Relaxed structures: Na2LiSbO4

In strained Na2LiSbO4, one Li atom in 4 was replaced by Zn or In. All runs used one cell of 32 atoms, in which the atoms and the lattice normal to the strained plane relaxed.

In substituting for Li in Na2LiSbO4 (P-6m2), under -1% of biaxial strain in the (0001) plane (on the ordered crystal's own axes), 1 in 4, relaxed in PBEsol (VASP):
{"group": "P-6m2", "cell": {"a": 7.132, "c": 9.529}, "sites": [["In", "1d", "1/3", "2/3", 0.5], ["Li", "3k", 0.3542, 0.1771, 0.5], ["Na", "2g", 0, 0, 0.31], ["Na", "6n", 0.5082, 0.0164, 0.2903], ["O", "1a", 0, 0, 0], ["O", "1f", "2/3", "1/3", 0.5], ["O", "2h", "1/3", "2/3", 0.2084], ["O", "3j", 0.5059, 0.0118, 0], ["O", "3k", 0.1659, 0.3317, 0.5], ["O", "6n", 0.3244, 0.1622, 0.1979], ["Sb", "1c", "1/3", "2/3", 0], ["Sb", "3j", 0.3306, 0.1653, 0]]}
